Relaxed surfaces of NiCu5As6Ca6 (P-62m)

Miller indices refer to the conventional cell with roughly a = 7.2 Å, c = 8.2 Å. A slab's termination, or an adsorbate's site, needn't be the most stable one. Unless it was free, the lattice is the bulk crystal's, which may come from another functional.

A (30-34) slab with C added as an adsorbate (30 As, 1 C, 30 Ca, 25 Cu and 5 Ni atoms), relaxed in RPBE with the first 54 atoms held:
91
Lattice="7.2106 0 0 0 35.6913 0 0 0 21.0269" pbc="T T F"
As 2.445 3.191 6.14
As 2.442 15.112 6.13
As 2.454 26.983 6.128
As 2.422 9.101 6.169
As 2.446 32.857 6.244
As 2.411 20.993 6.263
Ca 1.306 11.941 6.438
Ca 1.325 17.954 6.447
Ca 1.423 29.82 6.431
Ca 1.31 0.034 6.463
Cu 0.185 2.841 6.505
Ca 1.286 5.996 6.491
Cu 0.141 8.836 6.53
Cu 0.188 14.762 6.512
Ca 1.263 23.803 6.469
Cu 0.199 26.661 6.518
Cu 0.144 32.622 6.509
Ni 0.178 20.726 6.561
As 5.888 1.442 7.637
As 5.892 13.349 7.621
As 5.893 25.273 7.65
Cu 3.491 1.66 7.7
Cu 3.514 7.607 7.727
Cu 3.492 13.553 7.664
As 5.979 19.329 7.727
Cu 3.585 19.495 7.728
Cu 3.486 25.452 7.695
As 5.874 31.225 7.688
Ca 4.727 4.52 7.827
As 5.922 7.435 7.767
Ca 4.715 28.311 7.784
Ni 3.527 31.399 7.752
Ca 4.684 10.465 7.861
Ca 4.71 16.393 7.854
Ca 4.766 22.359 7.852
Ca 4.685 34.23 7.904
Ca 1.184 3.123 9.245
Ca 1.243 15.001 9.246
Ca 1.187 20.935 9.242
Cu 7.169 29.892 9.226
As 2.361 0.124 9.276
Cu 7.118 0.121 9.273
As 2.351 6.07 9.263
Ni 7.144 6.07 9.263
Ca 1.184 9.017 9.282
As 2.361 12.017 9.251
Cu 7.118 12.019 9.253
As 2.435 17.947 9.274
Cu 7.169 17.94 9.301
As 2.381 23.916 9.263
Cu 7.129 23.916 9.263
Ca 1.187 26.897 9.285
As 2.435 29.884 9.253
Ca 1.243 32.83 9.281
Ca 4.684 13.596 10.623
Ca 4.704 25.438 10.622
Ca 4.707 31.429 10.645
Ca 4.687 1.683 10.664
Ca 4.728 7.619 10.695
Ca 4.7 19.482 10.719
Cu 3.513 4.537 10.798
As 5.92 4.704 10.757
Cu 3.494 10.478 10.823
Ni 3.528 16.427 10.775
As 5.875 16.596 10.838
Cu 3.49 22.361 10.83
Cu 3.54 28.238 10.767
As 5.891 10.694 10.889
As 5.882 22.563 10.899
As 5.996 28.42 10.889
Cu 3.497 34.284 10.859
As 5.896 34.473 10.905
C 2.315 27.025 11.692
Cu 0.143 3.305 11.993
Ca 1.289 6.145 12.034
Cu 0.183 9.293 12.025
Cu 0.144 15.19 12.013
Cu 0.154 21.085 11.992
Ni 0.436 27.154 12.014
Ca 1.285 30.02 12.01
Cu 0.195 33.076 12.022
Ca 1.308 0.22 12.082
Ca 1.314 12.095 12.065
Ca 1.419 17.971 12.092
Ca 1.224 23.818 12.071
As 2.45 14.964 12.285
As 2.425 3.043 12.358
As 2.446 8.951 12.386
As 2.428 20.828 12.392
As 2.455 32.733 12.404
As 2.176 26.465 13.463

A (30-34) slab with C added as an adsorbate (30 As, 1 C, 30 Ca, 25 Cu and 5 Ni atoms), relaxed in RPBE with the first 54 atoms held:
91
Lattice="7.2106 0 0 0 35.6913 0 0 0 21.0269" pbc="T T F"
As 2.445 3.191 6.14
As 2.442 15.112 6.13
As 2.454 26.983 6.128
As 2.422 9.101 6.169
As 2.446 32.857 6.244
As 2.411 20.993 6.263
Ca 1.306 11.941 6.438
Ca 1.325 17.954 6.447
Ca 1.423 29.82 6.431
Ca 1.31 0.034 6.463
Cu 0.185 2.841 6.505
Ca 1.286 5.996 6.491
Cu 0.141 8.836 6.53
Cu 0.188 14.762 6.512
Ca 1.263 23.803 6.469
Cu 0.199 26.661 6.518
Cu 0.144 32.622 6.509
Ni 0.178 20.726 6.561
As 5.888 1.442 7.637
As 5.892 13.349 7.621
As 5.893 25.273 7.65
Cu 3.491 1.66 7.7
Cu 3.514 7.607 7.727
Cu 3.492 13.553 7.664
As 5.979 19.329 7.727
Cu 3.585 19.495 7.728
Cu 3.486 25.452 7.695
As 5.874 31.225 7.688
Ca 4.727 4.52 7.827
As 5.922 7.435 7.767
Ca 4.715 28.311 7.784
Ni 3.527 31.399 7.752
Ca 4.684 10.465 7.861
Ca 4.71 16.393 7.854
Ca 4.766 22.359 7.852
Ca 4.685 34.23 7.904
Ca 1.184 3.123 9.245
Ca 1.243 15.001 9.246
Ca 1.187 20.935 9.242
Cu 7.169 29.892 9.226
As 2.361 0.124 9.276
Cu 7.118 0.121 9.273
As 2.351 6.07 9.263
Ni 7.144 6.07 9.263
Ca 1.184 9.017 9.282
As 2.361 12.017 9.251
Cu 7.118 12.019 9.253
As 2.435 17.947 9.274
Cu 7.169 17.94 9.301
As 2.381 23.916 9.263
Cu 7.129 23.916 9.263
Ca 1.187 26.897 9.285
As 2.435 29.884 9.253
Ca 1.243 32.83 9.281
Ca 4.684 13.598 10.622
Ca 4.777 25.354 10.554
Ca 4.719 31.485 10.647
Ca 4.684 1.685 10.665
Ca 4.728 7.62 10.696
Ca 4.704 19.493 10.727
Cu 3.512 4.537 10.798
As 5.918 4.705 10.757
Cu 3.494 10.479 10.824
Ni 3.527 16.429 10.777
As 5.874 16.598 10.835
Cu 3.477 22.365 10.846
Cu 3.604 28.445 10.78
As 5.978 28.537 10.825
As 5.89 10.696 10.889
As 5.887 22.521 10.872
Cu 3.486 34.283 10.869
As 5.89 34.482 10.914
Ni 7.134 26.922 11.928
Cu 0.141 3.305 11.992
Ca 1.287 6.146 12.034
Cu 0.183 9.294 12.025
Cu 0.144 15.197 12.014
Cu 0.183 21.104 11.996
Cu 0.184 33.062 12.02
Ca 1.297 0.219 12.081
Ca 1.312 12.098 12.064
Ca 1.424 17.987 12.096
Ca 1.189 23.907 12.088
Ca 1.311 29.896 12.06
As 2.449 14.968 12.285
As 2.423 3.041 12.358
As 2.445 8.951 12.386
As 2.442 20.837 12.419
As 2.435 32.691 12.385
C 1.5 26.495 12.451
As 3.209 27.022 12.764

A (30-34) slab with C added as an adsorbate (30 As, 1 C, 30 Ca, 25 Cu and 5 Ni atoms), relaxed in RPBE with the first 54 atoms held:
91
Lattice="7.2106 0 0 0 35.6913 0 0 0 21.0269" pbc="T T F"
As 2.445 3.191 6.14
As 2.442 15.112 6.13
As 2.454 26.983 6.128
As 2.422 9.101 6.169
As 2.446 32.857 6.244
As 2.411 20.993 6.263
Ca 1.306 11.941 6.438
Ca 1.325 17.954 6.447
Ca 1.423 29.82 6.431
Ca 1.31 0.034 6.463
Cu 0.185 2.841 6.505
Ca 1.286 5.996 6.491
Cu 0.141 8.836 6.53
Cu 0.188 14.762 6.512
Ca 1.263 23.803 6.469
Cu 0.199 26.661 6.518
Cu 0.144 32.622 6.509
Ni 0.178 20.726 6.561
As 5.888 1.442 7.637
As 5.892 13.349 7.621
As 5.893 25.273 7.65
Cu 3.491 1.66 7.7
Cu 3.514 7.607 7.727
Cu 3.492 13.553 7.664
As 5.979 19.329 7.727
Cu 3.585 19.495 7.728
Cu 3.486 25.452 7.695
As 5.874 31.225 7.688
Ca 4.727 4.52 7.827
As 5.922 7.435 7.767
Ca 4.715 28.311 7.784
Ni 3.527 31.399 7.752
Ca 4.684 10.465 7.861
Ca 4.71 16.393 7.854
Ca 4.766 22.359 7.852
Ca 4.685 34.23 7.904
Ca 1.184 3.123 9.245
Ca 1.243 15.001 9.246
Ca 1.187 20.935 9.242
Cu 7.169 29.892 9.226
As 2.361 0.124 9.276
Cu 7.118 0.121 9.273
As 2.351 6.07 9.263
Ni 7.144 6.07 9.263
Ca 1.184 9.017 9.282
As 2.361 12.017 9.251
Cu 7.118 12.019 9.253
As 2.435 17.947 9.274
Cu 7.169 17.94 9.301
As 2.381 23.916 9.263
Cu 7.129 23.916 9.263
Ca 1.187 26.897 9.285
As 2.435 29.884 9.253
Ca 1.243 32.83 9.281
Ca 4.672 13.566 10.595
Ca 4.684 1.668 10.665
Ca 4.698 7.576 10.675
Ni 3.555 16.376 10.732
Ca 4.717 19.528 10.714
Ca 4.763 25.473 10.674
Ca 4.709 31.436 10.669
Cu 3.511 4.522 10.791
As 5.919 4.69 10.752
Cu 3.467 10.454 10.828
Cu 3.482 22.366 10.838
Cu 3.583 28.337 10.8
As 5.976 28.495 10.787
As 5.855 10.653 10.875
As 5.916 16.563 10.852
As 5.893 22.549 10.884
Cu 3.493 34.275 10.861
As 5.893 34.478 10.905
C 2.69 15.302 11.793
Cu 0.134 3.278 11.987
Ca 1.279 6.085 12.033
Cu 0.105 9.157 11.988
Cu 0.196 21.142 12.001
Ca 1.247 24.037 12.044
Ni 0.164 27.092 11.967
Cu 0.183 33.06 12.018
Ca 1.305 0.187 12.089
Ca 1.174 11.838 12.084
Cu 0.003 15.089 12.106
Ca 1.42 17.971 12.068
Ca 1.32 29.875 12.078
As 2.401 26.847 12.27
As 2.42 3.026 12.355
As 2.391 8.918 12.386
As 2.448 20.788 12.377
As 2.439 32.718 12.396
As 1.938 14.6 13.341

A (30-34) slab (30 As, 30 Ca, 25 Cu and 5 Ni atoms), relaxed in RPBE with the first 54 atoms held:
90
Lattice="7.2106 0 0 0 35.6913 0 0 0 21.0269" pbc="T T F"
As 2.445 3.191 6.14
As 2.442 15.112 6.13
As 2.454 26.983 6.128
As 2.422 9.101 6.169
As 2.446 32.857 6.244
As 2.411 20.993 6.263
Ca 1.306 11.941 6.438
Ca 1.325 17.954 6.447
Ca 1.423 29.82 6.431
Ca 1.31 0.034 6.463
Cu 0.185 2.841 6.505
Ca 1.286 5.996 6.491
Cu 0.141 8.836 6.53
Cu 0.188 14.762 6.512
Ca 1.263 23.803 6.469
Cu 0.199 26.661 6.518
Cu 0.144 32.622 6.509
Ni 0.178 20.726 6.561
As 5.888 1.442 7.637
As 5.892 13.349 7.621
As 5.893 25.273 7.65
Cu 3.491 1.66 7.7
Cu 3.514 7.607 7.727
Cu 3.492 13.553 7.664
As 5.979 19.329 7.727
Cu 3.585 19.495 7.728
Cu 3.486 25.452 7.695
As 5.874 31.225 7.688
Ca 4.727 4.52 7.827
As 5.922 7.435 7.767
Ca 4.715 28.311 7.784
Ni 3.527 31.399 7.752
Ca 4.684 10.465 7.861
Ca 4.71 16.393 7.854
Ca 4.766 22.359 7.852
Ca 4.685 34.23 7.904
Ca 1.184 3.123 9.245
Ca 1.243 15.001 9.246
Ca 1.187 20.935 9.242
Cu 7.169 29.892 9.226
As 2.361 0.124 9.276
Cu 7.118 0.121 9.273
As 2.351 6.07 9.263
Ni 7.144 6.07 9.263
Ca 1.184 9.017 9.282
As 2.361 12.017 9.251
Cu 7.118 12.019 9.253
As 2.435 17.947 9.274
Cu 7.169 17.94 9.301
As 2.381 23.916 9.263
Cu 7.129 23.916 9.263
Ca 1.187 26.897 9.285
As 2.435 29.884 9.253
Ca 1.243 32.83 9.281
Ca 4.684 13.602 10.622
Ca 4.685 1.678 10.666
Ca 4.728 7.62 10.696
Ca 4.715 19.52 10.739
Ca 4.761 25.472 10.668
Ca 4.708 31.443 10.669
Cu 3.512 4.535 10.799
As 5.919 4.706 10.757
Cu 3.493 10.48 10.825
Ni 3.525 16.434 10.778
As 5.871 16.606 10.833
Cu 3.486 22.383 10.836
Cu 3.582 28.334 10.798
As 5.974 28.497 10.782
As 5.89 10.698 10.89
As 5.893 22.56 10.877
Cu 3.492 34.28 10.861
As 5.893 34.483 10.907
Cu 0.14 3.306 11.994
Ca 1.288 6.144 12.035
Cu 0.183 9.297 12.025
Cu 0.141 15.21 12.016
Cu 0.196 21.17 12.011
Ni 0.157 27.105 11.979
Cu 0.186 33.068 12.02
Ca 1.305 0.201 12.089
Ca 1.311 12.103 12.064
Ca 1.427 18.011 12.097
Ca 1.257 24.027 12.054
Ca 1.318 29.883 12.08
As 2.445 14.977 12.284
As 2.394 26.861 12.273
As 2.422 3.04 12.356
As 2.445 8.951 12.385
As 2.452 20.848 12.398
As 2.442 32.721 12.395

A (11-22) slab (18 As, 18 Ca, 15 Cu and 3 Ni atoms), relaxed in RPBE with the first 30 atoms held:
54
Lattice="11.145 0 0 0 12.4892 0 0 0 21.4627" pbc="T T F"
As 4.084 2.081 6.333
As 4.07 6.245 6.34
As 4.084 10.408 6.333
As 9.683 0 6.361
As 9.58 4.21 6.396
As 9.58 8.279 6.396
Ca 0.852 2.064 6.75
Ca 6.392 4.185 6.722
Ca 6.392 8.305 6.722
Ca 0.852 10.425 6.75
Ca 6.405 0 6.763
Ca 0.837 6.245 6.781
Cu 3.317 0 7.214
Cu 8.89 2.076 7.225
Cu 3.317 4.16 7.221
Cu 3.317 8.33 7.221
Cu 8.89 10.413 7.225
Ni 8.872 6.245 7.26
As 1.682 0 9.041
As 1.686 4.159 9.036
As 7.281 6.245 9.009
As 1.686 8.33 9.036
As 7.245 2.049 9.051
As 7.245 10.44 9.051
Ca 9.623 0 9.508
Ca 4.104 2.056 9.495
Ca 9.652 4.189 9.474
Ca 4.075 6.245 9.529
Ca 9.652 8.3 9.474
Ca 4.104 10.433 9.495
Ni 6.466 0 10.033
Cu 0.87 2.084 9.993
Cu 6.455 4.149 9.978
Cu 0.857 6.245 9.978
Cu 6.455 8.34 9.978
Cu 0.87 10.405 9.993
As 5.004 0 11.904
Ca 7.393 2.049 12.023
As 10.592 2.084 12.022
As 5.007 4.152 11.979
As 10.57 6.245 12.013
As 5.007 8.337 11.979
Ca 7.393 10.44 12.023
As 10.592 10.405 12.022
Ca 1.865 0 12.072
Ca 1.905 4.213 12.066
Ca 7.36 6.245 12.053
Ca 1.905 8.276 12.066
Ni 4.335 6.245 12.434
Cu 4.249 2.065 12.618
Cu 9.866 4.162 12.634
Cu 9.866 8.328 12.634
Cu 4.249 10.424 12.618
Cu 9.887 0 12.65

A (11-22) slab with C added as an adsorbate (18 As, 1 C, 18 Ca, 15 Cu and 3 Ni atoms), relaxed in RPBE with the first 30 atoms held:
55
Lattice="11.145 0 0 0 12.4892 0 0 0 21.4627" pbc="T T F"
As 4.084 2.081 6.333
As 4.07 6.245 6.34
As 4.084 10.408 6.333
As 9.683 0 6.361
As 9.58 4.21 6.396
As 9.58 8.279 6.396
Ca 0.852 2.064 6.75
Ca 6.392 4.185 6.722
Ca 6.392 8.305 6.722
Ca 0.852 10.425 6.75
Ca 6.405 0 6.763
Ca 0.837 6.245 6.781
Cu 3.317 0 7.214
Cu 8.89 2.076 7.225
Cu 3.317 4.16 7.221
Cu 3.317 8.33 7.221
Cu 8.89 10.413 7.225
Ni 8.872 6.245 7.26
As 1.682 0 9.041
As 1.686 4.159 9.036
As 7.281 6.245 9.009
As 1.686 8.33 9.036
As 7.245 2.049 9.051
As 7.245 10.44 9.051
Ca 9.623 0 9.508
Ca 4.104 2.056 9.495
Ca 9.652 4.189 9.474
Ca 4.075 6.245 9.529
Ca 9.652 8.3 9.474
Ca 4.104 10.433 9.495
Cu 0.863 2.087 9.978
Cu 0.857 6.244 9.965
Cu 6.43 8.351 9.962
Cu 0.905 10.401 10.01
Ni 6.442 12.476 10.028
Cu 6.641 4.159 10.114
As 4.986 0.101 11.977
Ca 7.491 1.82 12.048
As 10.553 2.084 12.018
As 10.509 6.259 11.992
As 5.011 8.225 12.02
As 10.632 10.414 12.02
Ca 7.369 10.451 12.01
Ca 1.889 0.08 12.069
Ca 7.473 6.503 12.083
Ca 1.951 8.151 12.095
Ca 1.601 4.214 12.165
Ni 4.217 5.993 12.409
Cu 4.171 2.309 12.493
C 3.963 4.208 12.517
As 5.945 4.173 12.546
Cu 4.282 10.41 12.497
Cu 9.742 4.167 12.619
Cu 9.928 8.359 12.678
Cu 9.938 12.474 12.696

A (11-22) slab with C added as an adsorbate (18 As, 1 C, 18 Ca, 15 Cu and 3 Ni atoms), relaxed in RPBE with the first 30 atoms held:
55
Lattice="11.145 0 0 0 12.4892 0 0 0 21.4627" pbc="T T F"
Cu 9.892 0 6.323
Cu 9.875 4.16 6.342
Cu 9.875 8.329 6.342
Cu 4.258 2.057 6.361
Cu 4.258 10.432 6.361
Ni 4.346 6.245 6.536
Ca 1.867 0 6.898
Ca 7.397 2.048 6.949
Ca 1.91 4.21 6.9
Ca 7.37 6.245 6.908
Ca 1.91 8.279 6.9
Ca 7.397 10.441 6.949
As 10.598 2.083 6.972
As 5.017 4.149 6.996
As 10.58 6.245 6.973
As 5.017 8.34 6.996
As 10.598 10.407 6.972
As 5.019 0 7.109
Ni 6.48 0 9.009
Cu 0.907 2.082 9.009
Cu 6.48 4.163 9.009
Cu 0.907 6.245 9.009
Cu 6.48 8.326 9.009
Cu 0.907 10.408 9.009
Ca 4.075 6.245 9.434
Ca 9.623 0 9.455
Ca 4.104 2.056 9.468
Ca 9.652 4.189 9.489
Ca 9.652 8.3 9.489
Ca 4.104 10.433 9.468
As 7.281 2.048 9.883
As 7.363 6.235 9.923
As 1.738 8.339 9.869
As 7.305 10.444 9.89
As 1.713 12.482 9.886
As 1.616 4.163 9.964
Cu 8.985 2.238 11.744
Cu 3.325 4.176 11.723
Cu 3.406 8.353 11.696
Cu 3.359 12.481 11.729
Ni 8.94 6.045 11.799
Cu 8.954 10.444 11.752
C 9.23 4.143 12.093
Ca 6.443 0.024 12.163
Ca 0.986 1.993 12.18
Ca 6.376 4.19 12.156
Ca 1.008 6.427 12.186
Ca 6.494 8.31 12.21
Ca 0.881 10.411 12.205
As 9.699 8.273 12.522
As 9.703 0.108 12.563
As 4.115 2.09 12.607
As 4.147 6.257 12.583
As 4.137 10.415 12.621
As 9.78 4.889 13.679

A (11-22) slab (18 As, 18 Ca, 15 Cu and 3 Ni atoms), relaxed in RPBE with the first 30 atoms held:
54
Lattice="11.145 0 0 0 12.4892 0 0 0 21.4627" pbc="T T F"
Cu 9.892 0 6.323
Cu 9.875 4.16 6.342
Cu 9.875 8.329 6.342
Cu 4.258 2.057 6.361
Cu 4.258 10.432 6.361
Ni 4.346 6.245 6.536
Ca 1.867 0 6.898
Ca 7.397 2.048 6.949
Ca 1.91 4.21 6.9
Ca 7.37 6.245 6.908
Ca 1.91 8.279 6.9
Ca 7.397 10.441 6.949
As 10.598 2.083 6.972
As 5.017 4.149 6.996
As 10.58 6.245 6.973
As 5.017 8.34 6.996
As 10.598 10.407 6.972
As 5.019 0 7.109
Ni 6.48 0 9.009
Cu 0.907 2.082 9.009
Cu 6.48 4.163 9.009
Cu 0.907 6.245 9.009
Cu 6.48 8.326 9.009
Cu 0.907 10.408 9.009
Ca 4.075 6.245 9.434
Ca 9.623 0 9.455
Ca 4.104 2.056 9.468
Ca 9.652 4.189 9.489
Ca 9.652 8.3 9.489
Ca 4.104 10.433 9.468
As 1.705 0 9.89
As 7.3 2.055 9.902
As 1.7 4.157 9.895
As 7.331 6.246 9.927
As 1.701 8.332 9.894
As 7.3 10.436 9.902
Cu 3.334 0.002 11.735
Cu 8.924 2.085 11.741
Cu 3.329 4.162 11.724
Ni 8.889 6.256 11.696
Cu 3.33 8.331 11.723
Cu 8.915 10.419 11.746
Ca 6.425 0.001 12.184
Ca 0.877 2.064 12.199
Ca 6.412 4.187 12.227
Ca 0.854 6.247 12.162
Ca 6.413 8.305 12.229
Ca 0.874 10.429 12.203
As 9.708 0.007 12.603
As 4.1 2.085 12.615
As 9.595 4.223 12.569
As 4.087 6.247 12.605
As 9.604 8.286 12.568
As 4.1 10.408 12.617
